Relaxed structures: Pnna BiNbO4(100) on R-3m Ca2AsI(10-14)

2 cells of BiNbO4(100) on 3 of Ca2AsI(10-14), with [001] along [3-2-1-1]; the film is strained by +3.9% and −2.7% in the plane and +0.3% along its normal. The learned potential PET-MAD placed the film on the substrate, for up to three pairs of terminations. DFT then relaxed up to 6 Å on each side of the interface, with the rest of the substrate held and the rest of the film rigid, and the same atoms of each slab alone.

The interface (18 As, 28 Bi, 36 Ca, 18 I, 28 Nb and 112 O atoms), relaxed in r2SCAN+rVV10:
240
Lattice="4.372 8.961 0 -8.7439 8.961 0 0 0 50.4" pbc="T T F"
I -2.186 2.826 6.7
Ca -4.376 5.431 6.735
Ca -0.004 5.431 6.735
I -6.558 11.787 6.7
I -2.186 11.787 6.7
Ca -4.376 14.392 6.735
As -6.562 7.234 6.764
As -2.19 7.234 6.764
As 2.182 7.234 6.764
Ca -0.006 0.179 7.012
Ca -4.378 9.14 7.012
Ca -0.006 9.14 7.012
Ca -6.563 7.485 9.674
Ca -2.191 7.485 9.674
Ca 2.181 7.485 9.674
As -0.002 0.432 9.896
I -4.372 4.909 9.941
I 0 4.909 9.941
As -4.374 9.393 9.896
As -0.002 9.393 9.896
I -4.372 13.87 9.941
Ca -2.186 2.34 10.096
Ca -6.558 11.3 10.096
Ca -2.186 11.3 10.096
Ca 0 0.659 12.782
Ca -4.372 9.62 12.782
Ca 0 9.62 12.782
As -2.186 2.562 13.012
I -6.558 7.042 13.012
I -2.186 7.042 13.012
I 2.186 7.042 13.012
As -6.558 11.523 13.012
As -2.186 11.523 13.012
Ca 0 4.465 13.242
Ca -4.372 13.426 13.242
Ca 0 13.426 13.242
Ca -2.186 2.792 15.911
Ca -6.558 11.753 15.911
Ca -2.186 11.753 15.911
I 0 0.214 16.14
As -4.372 4.695 16.14
As 0 4.695 16.14
I -4.372 9.175 16.14
I 0 9.175 16.14
As -4.372 13.656 16.14
Ca -2.186 6.598 16.37
Ca 2.186 6.598 16.37
Ca -2.186 15.559 16.37
Ca -4.282 4.922 19.04
Ca -0.01 4.947 19.004
Ca -4.437 13.86 19.047
I -2.148 2.259 19.212
I -6.602 11.153 19.175
I -2.185 11.316 19.189
As -6.549 6.749 19.274
As -2.135 6.922 19.283
As 2.142 6.829 19.365
Ca -4.395 8.691 19.371
Ca 0.067 8.785 19.482
Ca -4.399 17.547 19.54
I 0.051 4.262 22.01
I -4.032 4.534 22.232
Ca -6.438 6.693 22.203
As -4.362 9.022 22.204
I -4.661 13.292 22.229
Ca -2.219 7.223 22.263
Ca -2.274 11.233 22.404
As -0.03 9.407 22.48
Ca -6.565 10.678 22.488
As -4.324 17.477 22.507
Ca 1.81 6.957 22.82
Ca -1.775 1.903 23.112
O -2.614 14.891 24.304
O -1.724 12.105 24.356
O -2.987 7.475 24.477
O -5.728 10.437 24.562
O 1.394 5.503 24.656
O -1.306 3.472 24.773
O 1.214 8.142 24.944
Nb -4.328 8.95 24.871
O 3.338 9.791 25.037
Bi -0.257 9.735 25.216
Bi -3.987 17.071 25.185
Nb -2.161 13.516 25.416
Bi -2.562 5.74 25.647
Bi -6.059 12.208 25.699
O -3.231 9.977 25.908
O -5.417 7.957 25.953
Nb 1.268 6.639 26.067
Nb -1.117 2.323 26.173
O -4.893 5.131 26.243
O 3.288 6.767 26.26
O 1.203 11.08 26.283
O -3.742 12.812 26.275
O -0.771 6.736 26.397
O 0.892 2.284 26.477
O -1.446 11.507 27.238
O -2.784 15.283 27.204
O -3.279 6.803 27.405
O -5.335 11.121 27.423
O 1.282 5.201 27.603
O -1.209 3.756 27.674
Nb -5.325 6.684 27.727
O 1.155 8.003 27.726
Nb -3.276 11.223 27.717
O 3.368 9.914 27.782
Bi 0.345 12.187 28.166
Bi -4.579 14.654 28.179
Bi -1.599 7.802 28.309
Bi -7.006 10.117 28.331
O -3.187 9.755 28.837
Nb 0.072 4.483 28.851
O -5.452 8.136 28.859
Nb 2.247 8.94 28.872
O -3.326 12.589 28.972
O -0.9 14.279 28.972
O 3.613 7.541 29.215
O 0.891 10.353 29.215
O 1.256 2.994 29.309
O -1.095 5.982 29.305
O -3.044 7.497 30.159
O -5.556 10.414 30.158
O -0.858 11.978 30.159
O -3.37 14.894 30.158
O -1.044 3.645 30.539
O 1.193 5.31 30.53
O 1.142 8.125 30.539
O 3.379 9.791 30.53
Nb -4.303 8.955 30.587
Nb -2.117 13.435 30.587
Bi -2.461 5.677 31.147
Bi -0.275 10.157 31.147
Bi -6.145 12.235 31.15
Bi -3.959 16.715 31.15
Nb -1.023 2.232 31.75
Nb 1.163 6.712 31.75
O -5.459 8.107 31.765
O -3.142 9.809 31.76
O -3.273 12.588 31.765
O -0.956 14.289 31.76
O 0.978 2.248 32.072
O -0.837 6.7 32.071
O 3.164 6.729 32.072
O 1.349 11.18 32.071
O -3.391 6.724 33.048
O -1.205 11.204 33.048
O -5.208 11.185 33.05
O -3.022 15.665 33.05
O -1.093 3.622 33.358
O 1.228 5.323 33.353
Nb -5.393 6.713 33.368
O 1.093 8.102 33.358
O 3.414 9.803 33.353
Nb -3.207 11.194 33.368
Bi -1.767 7.751 33.97
Bi -6.828 10.155 33.972
Bi 0.419 12.232 33.97
Bi -4.642 14.636 33.972
Nb 0.069 4.471 34.529
Nb 2.255 8.951 34.529
O -5.419 8.123 34.583
O -3.182 9.786 34.583
O -3.233 12.603 34.583
O -0.996 14.266 34.583
O 1.326 3.016 34.961
O -1.182 5.931 34.961
O 3.512 7.496 34.961
O 1.004 10.411 34.961
O -3.044 7.497 35.855
O -5.556 10.414 35.854
O -0.858 11.978 35.855
O -3.37 14.894 35.854
O -1.044 3.645 36.235
O 1.193 5.31 36.226
O 1.142 8.125 36.235
O 3.379 9.791 36.226
Nb -4.303 8.955 36.283
Nb -2.117 13.435 36.283
Bi -2.461 5.677 36.843
Bi -0.275 10.157 36.843
Bi -6.145 12.235 36.846
Bi -3.959 16.715 36.846
Nb -1.023 2.232 37.446
Nb 1.163 6.712 37.446
O -5.459 8.107 37.461
O -3.142 9.809 37.456
O -3.273 12.588 37.461
O -0.956 14.289 37.456
O 0.978 2.248 37.769
O -0.837 6.7 37.767
O 3.164 6.729 37.769
O 1.349 11.18 37.767
O -3.387 6.675 38.735
O -1.201 11.155 38.735
O -5.229 11.235 38.807
O -3.043 15.715 38.807
O -1.142 3.727 39.041
O 1.348 5.17 38.982
O 1.044 8.207 39.041
O 3.534 9.65 38.982
Nb -5.382 6.685 39.056
Nb -3.196 11.165 39.056
Bi -1.808 7.808 39.711
Bi -6.781 10.077 39.706
Bi 0.378 12.289 39.711
Bi -4.595 14.558 39.706
O -3.273 9.691 40.143
O -1.087 14.172 40.143
Nb 0.085 4.56 40.151
Nb 2.271 9.04 40.151
O -5.413 8.076 40.318
O -3.227 12.556 40.318
O -0.522 6.303 40.738
O 1.664 10.784 40.738
O 0.949 2.828 40.783
O 3.135 7.309 40.783
O -3.086 7.208 41.428
O -0.9 11.689 41.428
O -5.768 10.277 41.712
O -3.582 14.758 41.712
O -1.839 4.175 41.805
O 0.347 8.655 41.805
O 1.166 5.007 41.936
O 3.352 9.488 41.936
Nb -4.347 8.848 41.985
Nb -2.161 13.328 41.985
Nb -1.564 2.369 42.486
Nb 0.622 6.85 42.486
Bi -6.788 12.062 42.711
Bi -4.602 16.542 42.711
O -2.807 9.582 42.773
O -0.621 14.063 42.773
Bi -2.996 5.771 42.963
Bi -0.81 10.251 42.963
O -4.986 7.922 43.316
O -2.8 12.402 43.316
O 0.074 2.579 43.448
O 2.26 7.059 43.448
O -0.644 6.7 43.689
O 1.542 11.18 43.689

The strained slab of Pnna BiNbO4(100) alone (28 Bi, 28 Nb and 112 O atoms), relaxed in r2SCAN+rVV10:
168
Lattice="4.372 8.961 0 -8.7439 8.961 0 0 0 33.6" pbc="T T F"
O -3.508 7.694 7.059
O -1.326 12.181 7.056
O -5.221 10.366 7.21
O -3.039 14.851 7.211
O -0.894 0.95 7.617
O 1.293 5.434 7.616
O -1.334 3.835 7.926
O 0.848 8.317 7.929
Nb -4.317 8.948 8.058
Nb -2.134 13.432 8.057
Bi -2.519 5.69 8.205
Bi -0.332 10.173 8.203
Bi -5.971 12.068 8.308
Bi -3.787 16.553 8.31
Nb -1.032 2.219 8.824
Nb 1.153 6.7 8.825
O -5.725 8.094 8.994
O -2.897 9.661 9.046
O -3.54 12.574 8.993
O -0.713 14.143 9.047
O 1.032 2.232 9.193
O -0.929 6.633 9.194
O 3.217 6.714 9.194
O 1.258 11.116 9.193
O -3.42 6.804 10.115
O -5.196 10.998 10.105
O -1.233 11.283 10.115
O -3.011 15.48 10.106
O 1.183 5.326 10.456
O 3.37 9.805 10.456
O -1.136 3.563 10.633
Nb -5.359 6.696 10.578
O 1.049 8.043 10.635
Nb -3.172 11.176 10.577
Bi -1.689 7.732 11.079
Bi -6.93 10.155 11.125
Bi 0.497 12.212 11.079
Bi -4.745 14.635 11.125
Nb 0.058 4.469 11.668
O -5.431 8.115 11.746
Nb 2.244 8.949 11.668
O -3.244 12.595 11.745
O -3.185 9.786 11.772
O -0.998 14.266 11.772
O 1.372 3.035 12.087
O -1.193 5.941 12.104
O 3.558 7.515 12.087
O 0.994 10.422 12.104
O -3.044 7.496 13.007
O -5.556 10.413 13.007
O -0.858 11.977 13.007
O -3.37 14.893 13.007
O -1.044 3.644 13.387
O 1.193 5.309 13.379
O 1.142 8.124 13.387
Nb -4.303 8.954 13.436
O 3.379 9.79 13.379
Nb -2.117 13.434 13.436
Bi -2.461 5.676 13.996
Bi -0.275 10.156 13.996
Bi -6.145 12.234 13.999
Bi -3.959 16.714 13.999
Nb -1.023 2.231 14.599
Nb 1.163 6.711 14.599
O -5.459 8.106 14.614
O -3.142 9.808 14.609
O -3.273 12.587 14.614
O -0.956 14.288 14.609
O 0.978 2.247 14.921
O -0.837 6.699 14.92
O 3.164 6.728 14.921
O 1.349 11.179 14.92
O -3.391 6.723 15.897
O -5.208 11.184 15.899
O -1.205 11.204 15.897
O -3.022 15.664 15.899
O -1.093 3.621 16.207
O 1.228 5.322 16.202
Nb -5.393 6.712 16.217
O 1.093 8.101 16.207
O 3.414 9.802 16.202
Nb -3.207 11.193 16.217
Bi -1.767 7.75 16.819
Bi -6.828 10.154 16.821
Bi 0.419 12.231 16.819
Bi -4.642 14.635 16.821
Nb 0.069 4.47 17.378
O -5.419 8.122 17.432
Nb 2.255 8.95 17.378
O -3.182 9.785 17.431
O -3.233 12.602 17.432
O -0.996 14.265 17.431
O 1.326 3.015 17.81
O -1.182 5.93 17.81
O 3.512 7.495 17.81
O 1.004 10.41 17.81
O -3.044 7.496 18.703
O -5.556 10.413 18.703
O -0.858 11.977 18.703
O -3.37 14.893 18.703
O -1.044 3.644 19.084
O 1.193 5.309 19.075
O 1.142 8.124 19.084
Nb -4.303 8.954 19.132
O 3.379 9.79 19.075
Nb -2.117 13.434 19.132
Bi -2.461 5.676 19.692
Bi -0.275 10.156 19.692
Bi -6.145 12.234 19.695
Bi -3.959 16.714 19.695
Nb -1.023 2.231 20.295
Nb 1.163 6.711 20.295
O -5.459 8.106 20.31
O -3.142 9.808 20.305
O -3.273 12.587 20.31
O -0.956 14.288 20.305
O 0.978 2.247 20.617
O -0.837 6.699 20.616
O 3.164 6.728 20.617
O 1.349 11.179 20.616
O -3.387 6.674 21.584
O -1.201 11.154 21.584
O -5.229 11.234 21.656
O -3.043 15.714 21.656
O 1.348 5.169 21.831
O 3.534 9.649 21.831
O -1.142 3.726 21.89
Nb -5.382 6.684 21.905
O 1.044 8.206 21.89
Nb -3.196 11.164 21.905
Bi -1.808 7.807 22.56
Bi -6.781 10.076 22.555
Bi 0.378 12.288 22.56
Bi -4.595 14.557 22.555
Nb 0.085 4.559 23
Nb 2.271 9.039 23
O -3.273 9.69 22.992
O -1.087 14.171 22.992
O -5.412 8.075 23.167
O -3.227 12.555 23.167
O 0.949 2.827 23.632
O -0.522 6.302 23.587
O 3.135 7.308 23.632
O 1.664 10.783 23.587
O -3.086 7.207 24.277
O -0.9 11.688 24.277
O -5.768 10.276 24.561
O -3.582 14.757 24.561
O -1.839 4.174 24.654
O 0.347 8.655 24.654
O 1.166 5.006 24.785
Nb -4.347 8.847 24.834
O 3.352 9.486 24.785
Nb -2.161 13.327 24.834
Nb -1.564 2.368 25.335
Nb 0.622 6.849 25.335
O -2.807 9.581 25.622
Bi -6.788 12.061 25.56
O -0.621 14.062 25.622
Bi -4.602 16.541 25.56
Bi -2.996 5.77 25.812
Bi -0.81 10.25 25.812
O -4.986 7.921 26.165
O -2.8 12.401 26.165
O 0.074 2.578 26.297
O 2.26 7.058 26.297
O -0.644 6.699 26.538
O 1.542 11.179 26.538
